Relaxed surfaces of Ni4Pt3 (R3)

Miller indices refer to the conventional cell with roughly a = 7.0 Å, c = 6.5 Å. A slab's termination, or an adsorbate's site, needn't be the most stable one. Unless it was free, the lattice is the bulk crystal's, which may come from another functional.

A (21-31) slab (20 Ni and 15 Pt atoms, net moment 23.9 μB), relaxed in r2SCAN with the first 7 atoms held:
35
Lattice="4.5485 0 0 2.1871 9.241 0 0 0 22.8782" pbc="T T F"
Ni 4.547 0.003 11.442
Pt 2.196 1.319 11.411
Ni 2.217 3.997 11.393
Pt 4.526 5.326 11.392
Ni 2.207 6.666 11.441
Ni 4.419 7.956 11.44
Pt 4.504 2.696 11.486
Pt 2.935 2.688 7.134
Pt 5.233 6.742 7.085
Ni 2.96 0.086 7.205
Ni 0.724 1.369 7.187
Pt 5.219 4.058 7.175
Ni 2.916 5.353 7.161
Ni 2.925 8.053 7.207
Pt 3.794 1.373 9.247
Ni 1.479 0.043 9.284
Ni 1.469 2.723 9.289
Ni 3.685 4.008 9.282
Ni 1.459 5.293 9.285
Pt 3.66 6.611 9.278
Pt 5.955 7.983 9.359
Pt 3.06 0.035 13.53
Pt 2.938 5.277 13.546
Ni 2.951 7.96 13.525
Ni 0.741 1.382 13.601
Ni 2.939 2.674 13.591
Ni 5.273 3.96 13.6
Pt 5.241 6.652 13.606
Pt 3.787 1.358 15.741
Ni 1.482 2.677 15.663
Pt 3.765 3.99 15.719
Ni 1.458 5.275 15.664
Ni 3.659 6.601 15.668
Ni 5.982 7.911 15.686
Pt 3.659 9.168 15.713

A (0001) slab (20 Ni and 15 Pt atoms, net moment 23.6 μB), relaxed in r2SCAN with the first 7 atoms held:
35
Lattice="6.9289 0 0 3.4644 6.0006 0 0 0 22.9309" pbc="T T F"
Ni 4.432 0.882 11.439
Ni 2.012 1.722 11.439
Ni 3.949 3.397 11.439
Ni 0 0 11.492
Pt 6.464 2.519 11.455
Pt 8.444 4.339 11.455
Pt 5.878 5.143 11.455
Pt 2.996 0.503 7.096
Pt 4.995 2.344 7.096
Pt 2.402 3.154 7.096
Ni 7.414 1.423 7.16
Ni 6.929 4 7.219
Ni 4.454 4.869 7.16
Ni 8.918 5.71 7.16
Pt 1.528 0.33 9.285
Pt 5.879 1.158 9.285
Ni 7.91 2.875 9.277
Ni 5.464 3.713 9.277
Pt 2.987 4.512 9.285
Ni 7.413 5.413 9.277
Ni 3.464 2 9.353
Pt 2.969 0.524 13.62
Ni 7.416 1.393 13.603
Pt 4.99 2.309 13.62
Pt 2.434 3.167 13.62
Ni 6.929 4 13.625
Ni 4.427 4.882 13.603
Ni 8.943 5.726 13.603
Ni 3.464 2 15.749
Ni 7.872 2.88 15.707
Ni 5.488 3.744 15.707
Ni 7.427 5.377 15.707
Pt 1.518 0.303 15.82
Pt 5.907 1.163 15.82
Pt 2.968 4.534 15.82

A (11-20) slab (12 Ni and 9 Pt atoms, net moment 14 μB), relaxed in r2SCAN with the first 7 atoms held:
21
Lattice="4.5485 0 0 -1.4581 5.7113 0 0 0 24.1308" pbc="T T F"
Ni -0.709 5.242 10.574
Pt 3.068 0.755 11.122
Ni 0.759 1.987 11.62
Pt 3.046 3.228 12.021
Pt 0.738 4.477 12.607
Ni 3.089 5.708 13.072
Ni 2.232 1.19 13.556
Ni 0.012 2.583 7.384
Pt 2.326 3.652 7.699
Ni 0.042 4.861 8.197
Pt 3.781 0.382 8.488
Pt 1.498 1.571 9.106
Ni 3.823 2.822 9.624
Ni 1.487 4.038 10.105
Ni 0.017 2.375 14.03
Pt 2.35 3.663 14.579
Ni 0.003 4.92 15.097
Pt 3.744 0.38 15.619
Pt 1.459 1.623 16.058
Ni 3.797 2.796 16.408
Ni 1.417 4.006 16.812

A (02-21) slab (16 Ni and 12 Pt atoms, net moment 18.7 μB), relaxed in r2SCAN with the first 12 atoms held:
28
Lattice="5.8945 0 0 -1.8222 5.6058 0 0 0 24.6739" pbc="T T F"
Ni 5.892 0.002 10.216
Pt 4.045 1.917 10.637
Pt 2.333 3.886 10.979
Ni 2.308 0.118 11.354
Pt 0.552 2.009 11.709
Ni -1.221 3.974 12.117
Ni 4.685 0.279 12.557
Ni 2.945 2.143 12.939
Pt 1.098 4.058 13.36
Pt 1.208 0.421 13.702
Ni -0.64 2.259 14.078
Pt 3.499 4.15 14.432
Ni 2.857 1.708 7.393
Ni 1.186 3.426 7.68
Pt -0.681 5.387 7.966
Pt 5.286 1.826 8.173
Ni 3.504 3.649 8.665
Pt 1.754 5.476 8.915
Ni 1.729 1.824 9.423
Ni -0.095 3.746 9.851
Ni 3.557 0.532 14.846
Ni 1.754 2.387 15.23
Ni -0.071 4.283 15.643
Pt -0.066 0.534 16.198
Pt 4.118 2.56 16.46
Ni 2.202 4.375 16.633
Pt 2.395 0.667 17.071
Ni 0.609 2.673 17.302

A (3-2-12) slab (24 Ni and 18 Pt atoms, net moment 27.8 μB), relaxed in r2SCAN with the first 14 atoms held:
42
Lattice="5.8945 0 0 -1.1251 8.2117 0 0 0 23.5978" pbc="T T F"
Pt 1.208 3.51 10.829
Ni 2.308 1.143 10.896
Ni 4.685 2.356 10.855
Ni 3.548 4.651 10.854
Pt -0.027 5.897 10.894
Pt 2.374 6.973 10.91
Ni 4.767 8.21 10.899
Pt 4.155 0.586 12.688
Ni 0.601 1.728 12.714
Ni 0.613 7.645 12.715
Pt 2.92 2.974 12.753
Pt 5.322 4.049 12.769
Ni 1.82 5.287 12.758
Ni 4.13 6.432 12.755
Pt 2.31 1.11 7.11
Pt 1.029 3.608 7.171
Pt 3.49 4.607 7.193
Ni 0.013 0.005 7.275
Ni 4.649 2.366 7.305
Ni 0.053 5.896 7.288
Ni 2.269 6.961 7.274
Pt 4.157 6.43 8.929
Pt 4.046 0.603 9.013
Pt 0.552 1.709 9.031
Ni 2.947 2.92 9.022
Ni 5.245 4.068 9.036
Ni 1.747 5.265 9.004
Ni 0.613 7.608 9.028
Pt 5.884 0.053 14.638
Ni 4.758 2.358 14.586
Ni 1.202 3.506 14.604
Ni 3.536 4.721 14.581
Pt 0.065 5.871 14.568
Ni 2.417 6.999 14.568
Pt 2.39 1.15 14.68
Ni 0.567 1.863 16.299
Ni -0.515 4.082 16.299
Ni 0.687 7.571 16.348
Ni 4.139 0.586 16.378
Pt 1.81 5.239 16.427
Pt 3.142 2.955 16.452
Pt 4.153 6.43 16.473

A (10-11) slab (12 Ni and 9 Pt atoms, net moment 13.8 μB), relaxed in r2SCAN with the first 7 atoms held:
21
Lattice="4.5485 0 0 -0.729 4.4897 0 0 0 26.8292" pbc="T T F"
Ni 0.759 2.384 11.517
Ni 2.232 0.383 12.134
Pt 3.046 2.864 12.73
Ni 0.02 0.772 13.364
Pt 0.738 3.206 14.066
Pt 2.339 1.128 14.657
Ni 3.089 3.631 15.312
Ni 1.564 3.156 7.314
Ni 3.047 1.192 7.844
Pt 3.826 3.623 8.158
Ni 0.728 1.564 8.936
Pt 1.462 4.03 9.638
Pt 3.07 1.96 10.26
Ni -0.714 4.467 10.898
Ni 0.022 1.526 15.922
Ni 0.757 4.017 16.545
Pt 2.321 2.026 17.126
Ni 3.114 4.438 17.791
Pt -0.017 2.366 18.557
Pt 1.594 0.31 19.027
Ni 2.277 2.768 19.493

A (01-15) slab (36 Ni and 27 Pt atoms, net moment 42.4 μB), relaxed in r2SCAN with the first 23 atoms held:
63
Lattice="6.9289 0 0 3.4644 10.2325 0 0 0 25.4668" pbc="T T F"
Ni 5.477 7.536 10.741
Ni 7.896 6.715 10.918
Ni 3.464 5.864 11.156
Pt 5.878 5.018 11.301
Pt 1.515 4.232 11.471
Ni 3.949 3.308 11.656
Pt 6.464 2.454 11.856
Ni 2.012 1.671 12.01
Ni 4.432 0.85 12.188
Ni 0 -0.001 12.425
Pt 5.878 9.386 12.571
Pt 8.444 8.6 12.741
Ni 3.949 7.676 12.925
Pt 6.464 6.822 13.126
Ni 8.941 6.039 13.279
Ni 4.432 5.218 13.457
Ni 6.929 4.367 13.695
Pt 2.414 3.521 13.84
Pt 4.979 2.735 14.01
Ni 7.414 1.811 14.194
Pt 3 0.957 14.395
Ni 5.477 0.174 14.549
Ni 4.432 9.586 14.726
Ni 4.514 3.66 7.37
Pt 4.993 1.223 7.633
Pt 2.391 2.043 7.587
Ni 6.926 2.842 7.608
Ni 0.487 0.376 7.904
Pt 6.459 9.712 8.024
Ni 8.925 8.994 8.261
Ni 4.453 8.166 8.457
Pt 2.39 6.54 8.717
Ni 6.92 7.338 8.667
Pt 5.014 5.703 8.829
Ni 7.421 4.829 9.117
Pt 2.962 4.005 9.252
Ni 5.472 3.17 9.514
Ni 1.014 2.337 9.731
Ni 3.46 1.521 9.937
Pt 5.871 0.656 10.049
Pt 4.997 10.074 10.201
Ni 7.425 9.167 10.381
Pt 2.991 8.292 10.587
Ni 6.937 8.731 14.933
Pt 9.368 7.903 15.096
Pt 4.992 7.091 15.278
Ni 7.438 6.178 15.442
Pt 3 5.312 15.651
Ni 5.497 4.54 15.77
Ni 7.897 3.686 15.946
Ni 3.519 2.821 16.214
Pt 5.921 1.981 16.431
Ni 4.002 0.281 16.686
Pt 1.585 1.179 16.701
Pt 9.957 9.7 16.94
Ni 5.53 8.939 17.024
Ni 7.905 8.131 17.196
Ni 3.49 7.254 17.434
Pt 5.95 6.526 17.673
Pt 8.479 5.697 17.843
Ni 4.014 4.794 17.875
Ni 2.051 3.242 18.036
Pt 6.468 3.969 18.041

A (4-2-23) slab (32 Ni and 24 Pt atoms, net moment 37.4 μB), relaxed in r2SCAN with the first 21 atoms held:
56
Lattice="5.8945 0 0 1.8222 11.2891 0 0 0 24.8537" pbc="T T F"
Pt 2.92 9.007 10.596
Pt 5.322 10.065 10.789
Ni 5.892 -0.001 10.981
Ni 2.308 1.129 11.167
Ni 4.685 2.332 11.327
Pt 1.208 3.474 11.491
Ni 3.548 4.595 11.704
Pt 5.867 5.817 11.948
Pt 2.374 6.876 12.141
Ni 4.767 8.099 12.334
Ni 7.077 9.228 12.52
Ni 3.56 10.431 12.68
Pt 4.155 0.284 12.843
Ni 0.601 1.405 13.056
Pt 2.92 2.628 13.301
Pt 5.322 3.686 13.493
Ni 1.82 4.909 13.686
Ni 4.13 6.039 13.872
Ni 6.507 7.242 14.032
Pt 3.03 8.384 14.196
Ni 5.37 9.505 14.409
Ni 5.253 10.704 7.335
Ni 5.888 0.506 7.477
Pt 2.279 1.698 7.468
Ni 4.641 2.897 7.834
Pt 1.013 4.169 7.9
Pt 3.497 5.119 8.093
Ni 5.955 6.433 8.368
Ni 2.327 7.419 8.529
Pt 7.092 9.63 8.622
Ni 4.72 8.714 8.707
Ni 3.51 10.962 9.003
Pt 4.063 0.859 9.228
Pt 0.54 1.99 9.449
Ni 2.96 3.171 9.633
Ni 5.246 4.321 9.825
Ni 1.754 5.498 9.972
Pt 4.17 6.661 10.096
Ni 6.512 7.798 10.378
Pt 1.801 10.723 14.665
Pt 2.374 0.521 14.888
Ni 4.757 1.713 15.004
Ni 1.207 2.848 15.203
Ni 3.535 4.055 15.377
Pt 5.982 5.208 15.54
Ni 2.446 6.318 15.795
Pt 4.739 7.58 16.062
Pt 7.149 8.648 16.235
Ni 3.597 9.79 16.258
Ni 5.965 10.968 16.482
Ni 0.566 0.954 16.613
Pt 3.122 1.999 16.935
Ni 5.384 3.129 16.951
Pt 1.816 4.277 17.291
Pt 4.197 5.369 17.488
Ni 6.56 6.561 17.515

A (4-2-23) slab (32 Ni and 24 Pt atoms, net moment 37.3 μB), relaxed in r2SCAN with the first 21 atoms held:
56
Lattice="5.8945 0 0 1.8222 11.2891 0 0 0 24.8802" pbc="T T F"
Pt 4.045 0.907 10.436
Pt 0.552 1.966 10.629
Ni 2.945 3.189 10.822
Ni 5.255 4.318 11.008
Ni 1.738 5.521 11.167
Pt 4.155 6.663 11.331
Ni 6.495 7.784 11.544
Pt 2.92 9.007 11.788
Pt 5.322 10.065 11.981
Ni 5.892 -0.001 12.174
Ni 2.308 1.129 12.36
Ni 4.685 2.332 12.52
Pt 1.208 3.474 12.683
Ni 3.548 4.595 12.897
Pt 5.867 5.817 13.141
Pt 2.374 6.876 13.334
Ni 4.767 8.099 13.527
Ni 7.077 9.228 13.713
Ni 3.56 10.431 13.872
Pt 4.155 0.284 14.036
Ni 0.601 1.405 14.249
Pt 5.218 5.048 7.337
Ni 3.027 3.736 7.353
Ni 1.713 6.086 7.699
Pt 3.924 7.403 7.759
Pt 6.435 8.302 7.933
Ni 3 9.639 8.21
Ni 5.252 10.627 8.386
Pt 2.323 1.613 8.538
Ni 5.892 0.612 8.597
Ni 4.681 2.869 8.881
Pt 1.085 3.998 8.967
Pt 3.471 5.153 9.307
Ni 5.921 6.34 9.485
Ni 2.29 7.503 9.685
Ni 4.694 8.694 9.815
Pt 7.107 9.85 9.925
Ni 3.559 10.989 10.228
Pt 2.922 2.616 14.509
Pt 5.323 3.695 14.728
Ni 1.813 4.91 14.851
Ni 4.151 6.031 15.055
Ni 6.477 7.244 15.206
Pt 3.032 8.379 15.379
Ni 5.357 9.522 15.574
Pt 1.84 10.758 15.874
Ni 4.725 1.676 16.143
Pt 2.342 0.637 16.173
Ni 1.198 2.901 16.336
Ni 3.511 4.129 16.456
Pt 6.069 5.193 16.77
Ni 2.431 6.315 16.812
Pt 4.751 7.434 17.142
Pt 7.123 8.58 17.326
Ni 3.641 9.766 17.393
Ni 5.85 10.786 17.51

A (01-11) slab (28 Ni and 21 Pt atoms, net moment 32.4 μB), relaxed in r2SCAN with the first 19 atoms held:
49
Lattice="6.9289 0 0 -3.4644 8.8418 0 0 0 24.6724" pbc="T T F"
Ni 3.949 2.729 10.456
Pt 2.414 8.462 10.653
Ni 4.432 5.327 10.834
Pt -0.464 2.145 11.111
Pt -1.95 7.917 11.244
Ni 0 4.767 11.517
Ni 2.012 1.592 11.686
Ni 0.485 7.266 11.925
Pt 2.414 4.158 12.122
Ni 4.432 1.022 12.303
Pt 3 6.682 12.58
Pt 4.979 3.612 12.713
Ni 0 0.462 12.986
Ni -1.452 6.129 13.155
Ni 0.485 2.961 13.394
Pt -1.05 8.695 13.591
Ni 0.967 5.559 13.772
Pt 3 2.377 14.049
Pt 1.515 8.149 14.182
Ni 0.007 0.019 7.48
Ni 0.445 2.379 7.724
Pt -1.057 8.328 7.814
Ni 0.938 5.078 8.025
Pt 3.07 2.021 8.207
Pt 1.53 7.555 8.278
Ni 3.428 4.573 8.72
Ni 5.414 1.342 8.776
Pt -1.14 3.867 8.992
Ni 3.966 6.996 9.013
Ni 0.991 0.837 9.435
Pt -0.532 6.394 9.564
Pt 1.48 3.416 9.782
Ni 3.474 0.25 10.036
Ni 1.989 5.926 10.236
Ni 3.474 4.965 14.422
Ni 5.468 1.809 14.625
Ni 3.979 7.494 14.805
Pt -0.996 4.391 15.103
Ni 0.971 1.23 15.199
Pt -0.399 6.889 15.582
Pt 1.567 3.939 15.785
Ni 3.561 0.633 15.93
Ni 2.073 6.362 15.929
Ni 4.01 3.159 16.212
Ni 4.394 5.811 16.511
Pt 2.47 8.827 16.513
Pt -0.445 2.523 16.878
Pt -1.945 8.389 17.02
Ni 2.06 1.976 17.187

A (01-12) slab (16 Ni and 12 Pt atoms, net moment 18.9 μB), relaxed in r2SCAN with the first 11 atoms held:
28
Lattice="4.5485 0 0 0 6.9289 0 0 0 25.2431" pbc="T T F"
Ni 0.727 3.464 10.432
Pt 4.504 1.05 10.807
Pt 3.797 5.414 11.19
Ni 2.961 2.98 11.625
Pt 2.196 0.464 12.056
Ni 1.488 4.916 12.422
Ni 0.749 2.497 12.821
Ni 4.547 0 13.287
Pt 3.775 4.515 13.663
Pt 3.068 1.95 14.046
Ni 2.232 6.444 14.48
Ni 2.097 2.412 7.404
Ni 1.423 0.005 7.829
Pt 0.687 4.549 7.995
Pt 4.393 1.893 8.225
Ni 3.676 6.428 8.77
Pt 2.941 3.944 9.165
Ni 2.201 1.457 9.627
Ni 1.486 5.931 10.016
Pt 1.48 3.951 14.924
Ni 0.748 1.438 15.218
Ni 0 5.965 15.622
Ni 3.802 3.421 16.13
Pt 3.059 1.013 16.56
Pt 2.393 5.337 17.073
Ni 1.5 2.901 17.222
Pt 0.773 0.418 17.6
Ni 0.113 4.848 17.83

A (5-3-22) slab (36 Ni and 27 Pt atoms, net moment 41.6 μB), relaxed in r2SCAN with the first 23 atoms held:
63
Lattice="8.2884 0 0 4.0964 8.5673 0 0 0 25.451" pbc="T T F"
Ni 8.291 0.9 10.737
Ni 2.43 1.695 10.912
Pt 4.89 2.511 11.15
Ni 7.412 3.351 11.323
Pt 9.906 4.116 11.424
Pt 4.15 4.979 11.683
Ni 6.592 5.736 11.856
Ni 9.091 6.6 12.004
Ni 11.519 7.396 12.18
Pt 5.69 8.212 12.418
Ni 4.116 0.484 12.591
Pt 6.609 1.249 12.691
Pt 9.142 2.113 12.95
Ni 3.295 2.87 13.123
Ni 5.795 3.734 13.271
Ni 8.223 4.53 13.447
Pt 10.682 5.345 13.685
Ni 4.916 6.185 13.858
Pt 7.41 6.95 13.959
Pt 9.942 7.814 14.218
Ni 8.287 0.003 14.391
Ni 2.499 0.867 14.539
Ni 4.926 1.663 14.715
Ni 8.339 1.712 7.394
Pt 2.385 2.609 7.456
Ni 4.885 3.408 7.672
Pt 7.365 4.182 7.675
Pt 10.021 5.126 7.922
Ni 4.149 5.708 8.148
Ni 6.602 6.52 8.33
Ni 9.129 7.42 8.548
Pt 11.527 8.18 8.507
Ni 1.621 0.518 8.762
Pt 4.121 1.25 8.791
Pt 6.614 2.09 9.11
Ni 9.058 2.904 9.343
Ni 3.3 3.791 9.511
Ni 5.771 4.545 9.682
Pt 8.209 5.399 9.9
Ni 10.717 6.253 10.091
Pt 4.91 7.014 10.132
Pt 7.429 7.892 10.387
Ni 5.801 0.059 10.558
Pt 7.401 2.424 14.99
Ni 1.644 3.277 15.119
Pt 4.111 4.064 15.239
Pt 6.634 4.905 15.466
Ni 9.082 5.702 15.617
Ni 3.304 6.571 15.797
Ni 5.702 7.378 15.945
Pt 8.191 8.183 16.22
Ni 6.641 0.44 16.419
Pt 0.825 1.306 16.637
Pt 3.323 2.142 16.883
Ni 5.779 2.876 16.874
Ni 8.353 3.775 16.93
Ni 2.416 4.531 17.101
Pt 4.946 5.304 17.472
Ni 7.425 6.153 17.53
Pt 9.905 6.852 17.744
Pt 4.111 7.739 17.906
Ni 6.531 8.547 18.002
Ni 5.04 0.835 18.124
